Relaxed surfaces of WSe2 (P63mc)

Miller indices refer to the conventional cell with roughly a = 3.3 Å, c = 26.3 Å. A slab's termination, or an adsorbate's site, needn't be the most stable one. Unless it was free, the lattice is the bulk crystal's, which may come from another functional.

A (0001) slab (8 Se and 4 W atoms), relaxed in r2SCAN+rVV10 with the first 6 atoms held:
12
Lattice="3.301 0 0 -1.6505 2.8588 0 0 0 37.7972" pbc="T T F"
Se 0 1.906 13.942
W 0 0 15.607
Se 0 1.906 17.272
Se 0 0 20.526
W 1.651 0.953 22.19
Se 0 0 23.855
Se 0 0 7.368
W 0 1.906 9.032
Se 0 0 10.697
Se 1.651 0.953 27.1
W 0 0 28.765
Se 1.651 0.953 30.428

A (10-10) slab (40 Se and 20 W atoms), relaxed in r2SCAN+rVV10:
60
Lattice="3.301 0 0 0 26.3113 0 0 0 29.0338" pbc="T T F"
Se 0 18.83 6.933
Se 0 6.778 7.136
W 0 0.05 7.74
Se 1.651 1.877 7.999
Se 1.651 24.532 7.997
W 1.651 19.482 8.607
Se 0 11.6 9.344
Se 0 14.799 9.318
W 0 6.757 9.386
W 1.651 0.044 9.992
Se 1.651 5.014 10.102
Se 1.651 8.477 10.171
Se 1.651 21.334 10.181
Se 1.651 17.848 10.326
W 1.651 13.207 10.359
Se 0 1.699 11.028
Se 0 24.698 11.028
W 0 19.662 11.216
W 1.651 6.695 12.092
Se 1.651 11.547 12.266
Se 1.651 14.862 12.269
W 0 0.043 12.955
Se 0 5.007 12.996
Se 0 8.328 13.096
Se 0 21.394 13.063
W 0 13.204 13.243
Se 0 18.069 13.189
Se 1.651 1.717 13.896
Se 1.651 24.683 13.902
W 1.651 19.764 14.08
W 0 6.608 14.953
Se 0 11.528 15.132
Se 0 14.873 15.138
W 1.651 0.048 15.791
Se 1.651 4.913 15.845
Se 1.651 21.484 15.938
Se 1.651 8.239 15.971
Se 1.651 18.163 16.038
W 1.651 13.199 16.079
Se 0 1.707 16.765
Se 0 24.702 16.768
W 0 19.85 16.942
W 1.651 6.507 17.817
Se 1.651 11.543 18.005
Se 1.651 14.855 18.006
W 0 0.051 18.675
Se 0 4.693 18.708
Se 0 8.179 18.852
Se 0 18.169 18.932
Se 0 21.633 18.863
W 0 13.2 19.042
W 1.651 19.913 19.647
Se 1.651 1.644 19.716
Se 1.651 24.756 19.689
W 0 6.326 20.426
Se 0 11.376 21.036
Se 0 15.032 21.035
W 1.651 13.205 21.294
Se 1.651 19.933 21.898
Se 1.651 5.674 22.101

A (10-10) slab (40 Se and 20 W atoms), relaxed in r2SCAN+rVV10:
60
Lattice="3.301 0 0 0 26.3113 0 0 0 29.0338" pbc="T T F"
Se 0 18.925 6.913
Se 0 6.753 7.118
W 0 0.041 7.927
Se 1.651 1.899 7.89
Se 1.651 24.492 7.892
W 1.651 19.51 8.614
Se 0 11.625 9.305
Se 0 14.805 9.296
W 0 6.735 9.377
W 1.651 0.038 10.007
Se 1.651 4.995 10.101
Se 1.651 8.452 10.166
Se 1.651 21.351 10.195
W 1.651 13.213 10.345
Se 1.651 17.856 10.314
Se 0 1.703 11.059
Se 0 24.683 11.063
W 0 19.667 11.215
W 1.651 6.679 12.089
Se 1.651 11.546 12.241
Se 1.651 14.868 12.249
W 0 0.041 12.996
Se 0 4.993 12.999
Se 0 8.316 13.088
Se 0 21.391 13.072
W 0 13.205 13.215
Se 0 18.066 13.183
Se 1.651 1.718 13.92
Se 1.651 24.679 13.929
W 1.651 19.757 14.082
W 0 6.601 14.952
Se 0 11.524 15.105
Se 0 14.873 15.114
W 1.651 0.049 15.819
Se 1.651 4.91 15.851
Se 1.651 21.472 15.946
Se 1.651 8.236 15.962
W 1.651 13.196 16.038
Se 1.651 18.149 16.035
Se 0 1.712 16.785
Se 0 24.702 16.793
W 0 19.835 16.945
W 1.651 6.512 17.819
Se 1.651 11.528 17.971
Se 1.651 14.859 17.974
W 0 0.057 18.688
Se 0 4.701 18.719
Se 0 8.195 18.839
Se 0 18.15 18.932
Se 0 21.608 18.868
W 0 13.194 19.027
Se 1.651 1.649 19.737
W 1.651 19.891 19.656
Se 1.651 24.781 19.728
W 0 6.354 20.419
Se 0 11.336 21.142
W 1.651 13.197 21.107
Se 0 15.054 21.144
Se 1.651 19.909 21.916
Se 1.651 5.77 22.121

A (1 1 -2 16) slab (80 Se and 40 W atoms), relaxed in r2SCAN+rVV10 with the first 36 atoms held:
120
Lattice="5.7175 0 0 0 37.2783 0 0 0 26.4221" pbc="T T F"
Se 2.859 2.301 12.034
W 3.812 4.644 12.048
Se 0.953 11.616 12.03
W 0 13.96 12.044
Se 2.859 20.94 12.034
W 1.906 23.283 12.048
Se 4.765 30.255 12.03
W 0 32.6 12.044
Se 2.859 6.989 12.062
Se 0.953 16.305 12.059
Se 2.859 25.628 12.062
Se 4.765 34.944 12.059
Se 0 1.131 13.199
W 0.953 3.475 13.213
Se 0 5.82 13.227
Se 3.812 10.447 13.195
W 2.859 12.791 13.209
Se 3.812 15.135 13.224
Se 0 19.771 13.199
W 4.765 22.114 13.213
Se 0 24.459 13.227
Se 1.906 29.086 13.195
W 2.859 31.43 13.209
Se 1.906 33.774 13.224
W 3.812 2.306 14.378
Se 2.859 4.65 14.392
Se 0.953 9.278 14.36
W 0 11.622 14.374
Se 0.953 13.966 14.388
Se 2.859 18.601 14.364
W 1.906 20.945 14.378
Se 2.859 23.29 14.392
Se 4.765 27.917 14.36
W 0 30.261 14.374
Se 4.765 32.605 14.388
Se 2.859 37.24 14.364
Se 2.345 0.643 6.804
Se 3.372 19.282 6.804
Se 2.727 7.067 7.314
Se 0.976 16.33 7.276
Se 2.991 25.706 7.314
Se 4.741 34.969 7.276
Se 4.967 9.075 7.729
W 5.298 18.282 7.745
Se 0.75 27.714 7.729
W 0.419 36.921 7.745
Se 3.827 15.08 8.479
Se 1.891 33.719 8.479
Se 5.665 5.751 8.556
W 3.144 17.432 8.582
Se 0.053 24.39 8.556
W 2.573 36.071 8.582
W 1.014 8.02 8.743
W 4.703 26.659 8.743
Se 4.736 0.077 9.699
Se 2.865 4.703 9.697
W 3.826 7.065 9.687
Se 2.724 9.431 9.734
Se 0.954 13.933 9.698
W 5.712 16.254 9.742
Se 0.982 18.716 9.699
Se 2.853 23.342 9.697
W 1.892 25.704 9.687
Se 2.994 28.071 9.734
Se 4.763 32.572 9.698
W 0.005 34.893 9.742
Se 0.001 3.461 10.87
W 0.929 5.806 10.904
Se 3.808 12.791 10.863
W 2.852 15.138 10.864
Se 3.832 17.516 10.928
Se 5.716 22.1 10.87
W 4.788 24.445 10.904
Se 1.909 31.43 10.863
W 2.866 33.777 10.864
Se 1.885 36.155 10.928
Se 5.67 8.158 11.014
Se 0.048 26.797 11.014
Se 3.859 8.111 15.408
Se 1.858 26.75 15.408
W 2.884 10.463 15.519
Se 0.019 17.383 15.488
W 2.834 29.103 15.519
Se 5.698 36.022 15.488
W 0.959 1.124 15.558
Se 0.004 3.473 15.56
Se 3.817 12.809 15.552
W 4.758 19.763 15.558
Se 5.714 22.112 15.56
Se 1.901 31.449 15.552
W 3.819 0.004 16.678
Se 2.858 2.326 16.725
Se 1.088 6.837 16.691
W 5.704 9.204 16.735
Se 0.948 11.565 16.725
Se 2.884 16.178 16.716
W 1.898 18.643 16.678
Se 2.859 20.965 16.725
Se 4.63 25.476 16.691
W 0.014 27.843 16.735
Se 4.77 30.204 16.725
Se 2.834 34.818 16.716
W 2.798 8.249 17.68
W 2.919 26.888 17.68
W 5.048 17.461 17.833
W 0.67 36.1 17.833
Se 5.705 1.174 17.944
Se 3.865 10.518 17.867
Se 0.013 19.813 17.944
Se 1.853 29.158 17.867
Se 4.561 7.192 18.695
W 1.484 16.61 18.67
Se 1.157 25.831 18.695
W 4.233 35.249 18.67
Se 1.084 9.201 19.108
Se 2.88 18.561 19.143
Se 4.633 27.84 19.108
Se 2.838 37.201 19.143
Se 5.275 15.609 19.609
Se 0.442 34.249 19.609

A (10-16) slab (80 Se and 40 W atoms), relaxed in r2SCAN+rVV10 with the first 42 atoms held:
120
Lattice="6.602 0 0 0 31.4085 0 0 0 26.7141" pbc="T T F"
Se 0 21.685 11.361
Se 3.301 21.685 11.361
W 0 7.896 11.472
W 3.301 7.896 11.472
W 1.651 23.6 11.472
W 4.952 23.6 11.472
Se 1.651 9.811 11.583
Se 4.952 9.811 11.583
Se 1.651 13.578 11.764
Se 4.952 13.578 11.764
Se 0 29.282 11.764
Se 3.301 29.282 11.764
W 1.651 31.196 11.874
W 4.952 31.196 11.874
Se 0 5.461 12.16
Se 3.301 5.461 12.16
Se 0 24.474 13.18
Se 3.301 24.474 13.18
W 0 14.451 13.471
W 3.301 14.451 13.471
Se 0 0.662 13.582
Se 3.301 0.662 13.582
Se 1.651 16.367 13.582
Se 4.952 16.367 13.582
Se 1.651 20.124 13.756
Se 4.952 20.124 13.756
W 1.651 6.335 13.867
W 4.952 6.335 13.867
W 0 22.039 13.867
W 3.301 22.039 13.867
Se 0 8.25 13.978
Se 3.301 8.25 13.978
Se 0 12.017 14.159
Se 3.301 12.017 14.159
Se 1.651 27.721 14.159
Se 4.952 27.721 14.159
W 0 29.635 14.269
W 3.301 29.635 14.269
Se 1.651 3.899 14.554
Se 4.952 3.899 14.554
Se 1.651 22.913 15.575
Se 4.952 22.913 15.575
Se 4.95 18.154 6.996
Se 0.069 26.406 7.326
Se 3.232 26.408 7.328
Se 0 8.618 7.404
Se 3.371 2.59 7.729
Se 6.537 2.594 7.731
Se 3.301 10.46 7.717
Se 1.651 18.851 8.115
W 3.574 17.47 8.886
W 6.328 17.478 8.888
Se 1.65 23.144 8.89
Se 4.952 23.337 8.896
W 1.614 9.425 9.127
W 4.987 9.424 9.127
Se 6.601 11.338 9.193
W 0.162 25.108 9.189
W 3.139 25.108 9.189
Se 0.009 15.126 9.3
Se 3.291 15.117 9.303
Se 4.952 30.733 9.291
Se 1.651 30.927 9.298
W 3.465 1.29 9.592
W 6.439 1.29 9.59
Se 1.66 7.009 9.745
Se 4.942 7.009 9.746
Se 4.951 26.068 10.7
Se 1.65 26.145 10.87
Se 1.65 2.253 11.099
W 1.65 16.028 11.07
W 4.951 16 11.084
Se 3.323 17.994 11.228
Se 6.579 17.997 11.231
Se 4.953 2.33 11.271
W 1.651 12.873 15.871
W 4.951 12.873 15.863
Se 3.307 14.784 15.987
Se 6.596 14.784 15.987
Se 1.651 30.486 15.994
Se 4.952 30.508 15.98
Se 3.323 18.497 16.119
Se 6.58 18.497 16.12
W -0.001 4.736 16.287
W 3.301 4.75 16.298
W 1.651 20.464 16.271
W 4.952 20.493 16.256
Se 1.623 6.665 16.371
Se 4.979 6.666 16.371
Se 1.65 10.32 16.447
Se 0.008 26.08 16.515
Se 3.294 26.08 16.515
Se 4.952 10.398 16.622
W 4.951 28.064 16.648
W 1.651 28.052 16.685
Se 3.3 2.265 16.751
Se 0 2.272 17.135
Se 0.008 21.381 18.037
Se 3.293 21.381 18.037
W 0.166 11.343 18.138
W 3.135 11.342 18.137
Se 4.951 13.11 18.444
Se 3.324 28.959 18.443
Se 6.58 28.958 18.443
W 1.9 3.305 18.51
W 4.702 3.304 18.51
Se 1.651 13.308 18.456
W 3.58 19.031 18.459
W 6.323 19.031 18.46
Se 3.301 5.339 18.757
W 3.583 26.58 18.838
W 6.32 26.58 18.838
Se 0 4.979 18.886
Se 1.651 17.664 19.243
Se 0.056 10.019 19.981
Se 3.243 10.014 19.977
Se 4.951 25.003 20.102
Se 3.301 2.155 20.186
Se 4.952 18.332 20.349
Se 1.65 26.305 20.377
